Relaxed surfaces of BiZn2Li3O6 (C2/m)

Miller indices refer to the conventional cell with roughly a = 5.3 Å, b = 9.2 Å, c = 5.2 Å, beta = 110.0°. A slab's termination, or an adsorbate's site, needn't be the most stable one. Unless it was free, the lattice is the bulk crystal's, which may come from another functional.

A (11-1) slab (3 Bi, 9 Li, 18 O and 6 Zn atoms), relaxed in r2SCAN+rVV10:
36
Lattice="5.3022 0 0 1.7765 5.7814 0 0 0 26.02" pbc="T T F"
O 5.611 2.985 7.3
Zn 1.817 3.932 7.893
Li 1.204 1.158 8.024
O 3.328 4.987 8.341
O 2.753 2.153 8.585
Bi 4.457 3.292 8.976
Li 3.6 0.45 9.445
O 6.11 4.377 9.737
O 5.338 1.507 9.798
Zn 1.801 2.526 10.444
Li 2.576 5.369 10.375
O 3.578 3.514 10.927
O 2.665 0.683 11.135
Zn 4.442 1.76 11.713
Li 5.349 4.553 11.71
O 0.928 2.708 12.352
O 1.818 5.67 12.402
Bi 1.782 0.892 13.01
Li 2.67 3.783 13.01
O 3.522 1.895 13.618
O 4.413 4.858 13.668
Zn 4.423 0.024 14.307
Li 5.293 3.013 14.31
O 0.899 1.101 14.885
O 1.762 4.051 15.093
Li 2.764 2.196 15.645
Zn 3.54 5.04 15.576
O 3.528 0.277 16.222
O 4.532 3.188 16.283
Li 5.266 1.334 16.575
Bi 6.185 4.273 17.044
O 2.588 5.413 17.435
O 2.012 2.578 17.679
Li 2.359 0.626 17.996
Zn 3.524 3.634 18.127
O 5.032 4.58 18.72

A (131) slab (5 Bi, 15 Li, 30 O and 10 Zn atoms), relaxed in r2SCAN+rVV10:
60
Lattice="6.7717 0 0 2.5945 8.1753 0 0 0 23.2218" pbc="T T F"
O 6.45 6.793 7.054
Li 4.547 1.019 7.316
O 2.669 1.492 7.332
O 5.651 2.726 7.285
O 8.015 4.202 7.255
Bi 6.038 4.8 7.312
O 4.014 5.214 7.347
Li 2.168 6.053 7.279
O 2.802 8.105 7.338
Zn 0.838 2.135 7.374
Zn 4.8 7.769 7.356
Li 3.163 3.395 7.455
O 4.779 0.676 9.429
Li 2.745 1.399 9.382
O 6.017 4.775 9.394
Bi 2.593 8.158 9.414
O 7.367 1.998 9.495
Zn 5.419 2.727 9.48
O 3.393 3.392 9.518
Li 8.012 4.192 9.508
Zn 3.98 5.443 9.452
O 1.968 6.156 9.465
O 4.594 7.459 9.481
Li 6.553 6.838 9.634
O 9.289 8.136 11.537
Zn 4.692 0.654 11.602
O 2.709 1.38 11.648
Li 7.334 2.027 11.628
O 5.298 2.697 11.602
Bi 3.303 3.384 11.611
O 1.307 4.071 11.619
Li 6.043 4.741 11.593
O 3.897 5.388 11.574
Zn 8.685 6.114 11.62
Li 4.6 7.472 11.611
O 6.683 6.808 11.685
Li 2.647 8.105 13.588
Li 5.366 2.576 13.714
O 3.212 3.376 13.703
Zn 7.958 4.042 13.742
O 6.01 4.77 13.727
O 4.606 7.484 13.741
O 4.638 0.612 13.757
Zn 2.625 1.326 13.77
O 7.36 1.993 13.827
Li 3.86 5.369 13.84
O 8.598 6.092 13.793
Bi 6.607 6.786 13.808
Li 3.443 3.373 15.767
Zn 5.767 4.633 15.848
Li 4.437 0.716 15.943
O 2.591 1.554 15.875
Bi 7.339 1.968 15.91
O 7.726 4.042 15.937
O 3.937 5.276 15.889
Li 2.058 5.749 15.906
O 6.398 6.838 15.883
Zn 4.4 7.175 15.866
O 5.362 2.566 15.967
O 2.75 8.151 16.168

A (10-1) slab (5 Bi, 15 Li, 30 O and 10 Zn atoms), relaxed in r2SCAN+rVV10:
60
Lattice="6.0482 0 0 0 9.1852 0 0 0 23.1406" pbc="T T F"
O 0.238 3.073 7.236
O 0.238 6.112 7.236
O 0.012 0 7.346
O 2.903 0 7.257
Li 4.351 1.378 7.299
Zn 1.632 1.482 7.312
O 3.063 3.079 7.255
Bi 1.668 4.593 7.338
O 3.063 6.107 7.255
Zn 1.632 7.703 7.312
Li 4.351 7.807 7.299
Li 4.595 4.593 7.413
Li 2.998 0 9.376
Bi 6.036 0 9.422
O 4.571 1.525 9.43
Zn 0.008 3.056 9.414
O 1.497 4.593 9.392
Zn 0.008 6.129 9.414
O 4.571 7.661 9.43
O 1.443 1.527 9.459
Li 3.014 2.914 9.471
O 4.625 4.593 9.459
Li 3.014 6.272 9.471
O 1.443 7.658 9.459
O 5.95 0 11.51
O 3.032 0 11.63
Zn 4.491 1.526 11.57
Li 1.467 1.618 11.57
O 3.036 3.083 11.572
O 5.946 3.083 11.568
Li 1.467 4.593 11.57
Bi 4.491 4.593 11.57
O 3.036 6.102 11.572
O 5.946 6.102 11.568
Li 1.467 7.567 11.57
Zn 4.491 7.66 11.57
Bi 2.946 0 13.719
O 1.49 1.527 13.682
O 4.411 1.525 13.71
Li 5.968 2.914 13.669
Zn 2.926 3.056 13.727
O 1.436 4.593 13.749
O 4.357 4.593 13.682
Zn 2.926 6.129 13.727
Li 5.968 6.272 13.669
O 1.49 7.658 13.682
O 4.411 7.661 13.71
Li 5.984 0 13.765
Li 4.387 4.593 15.728
O 2.921 0 15.795
Li 4.63 1.378 15.842
Zn 1.302 1.482 15.829
Bi 1.266 4.593 15.803
Zn 1.302 7.703 15.829
Li 4.63 7.807 15.842
O 0.03 0 15.884
O 2.696 3.073 15.904
O 5.919 3.079 15.886
O 2.696 6.112 15.904
O 5.919 6.107 15.886

A (110) slab (6 Bi, 18 Li, 36 O and 12 Zn atoms), relaxed in r2SCAN+rVV10:
72
Lattice="6.7717 0 0 -0.1662 8.02 0 0 0 27.6178" pbc="T T F"
Li 5.136 5.126 7.544
O 6.477 1.373 7.701
O 3.266 5.403 7.779
Zn 1.448 5.884 8.044
Zn 4.689 1.809 8.103
O 6.382 6.335 8.081
O 2.879 2.312 8.365
Li 0.501 2.888 8.831
O 5.335 3.639 9.023
Li 3.704 6.989 9.049
Bi 0.035 0.049 9.245
O 1.886 7.521 9.205
Bi 3.308 4.036 9.402
O 1.308 4.549 9.734
O 4.791 0.511 9.774
Li 2.742 1.145 10.165
Li 6.139 5.083 10.275
O 0.567 1.706 10.497
O 3.874 5.704 10.574
Zn 5.375 2.264 10.916
Zn 1.848 6.319 10.936
O -0.127 6.936 11.092
O 3.416 2.908 11.204
Li 1.313 3.435 11.637
Li 4.665 7.426 11.588
O 2.685 0.011 12.048
O 6.014 3.997 12.021
Zn 0.673 0.581 12.283
Zn 3.989 4.609 12.352
O 5.47 1.2 12.715
O 1.972 5.226 12.702
Li 3.29 1.794 13.018
Li 6.603 5.798 13.102
O 1.283 2.309 13.462
O 4.599 6.321 13.483
Bi 6.063 2.889 13.809
Bi 2.594 6.899 13.809
O 0.59 7.477 14.135
O 4.072 3.469 14.156
Li 5.358 8.001 14.516
Li 2.065 3.984 14.6
O 3.383 0.553 14.916
O 6.657 4.578 14.903
Zn 1.366 1.17 15.266
Zn 4.683 5.197 15.335
O 6.113 1.782 15.597
O 2.67 5.767 15.57
Li 4.042 2.344 15.981
Li 0.524 6.372 16.03
O 1.939 2.87 16.414
O 5.316 6.862 16.526
Zn -0.02 3.514 16.702
Zn 3.341 7.479 16.682
O 1.481 0.074 17.044
O 4.788 4.073 17.121
Li 5.988 0.695 17.343
Li 2.614 4.633 17.453
O 0.564 5.267 17.844
O 4.047 1.23 17.883
Bi 2.047 1.742 18.216
Bi 5.32 5.729 18.373
O 3.303 6.278 18.412
O 0.02 2.14 18.594
Li 1.485 6.81 18.569
Li 4.854 2.891 18.787
O 2.476 3.466 19.252
Zn 0.666 3.97 19.515
O 5.579 7.464 19.536
Zn 3.741 7.915 19.574
O 2.089 0.376 19.839
O 5.65 4.406 19.917
Li 0.219 0.653 20.074
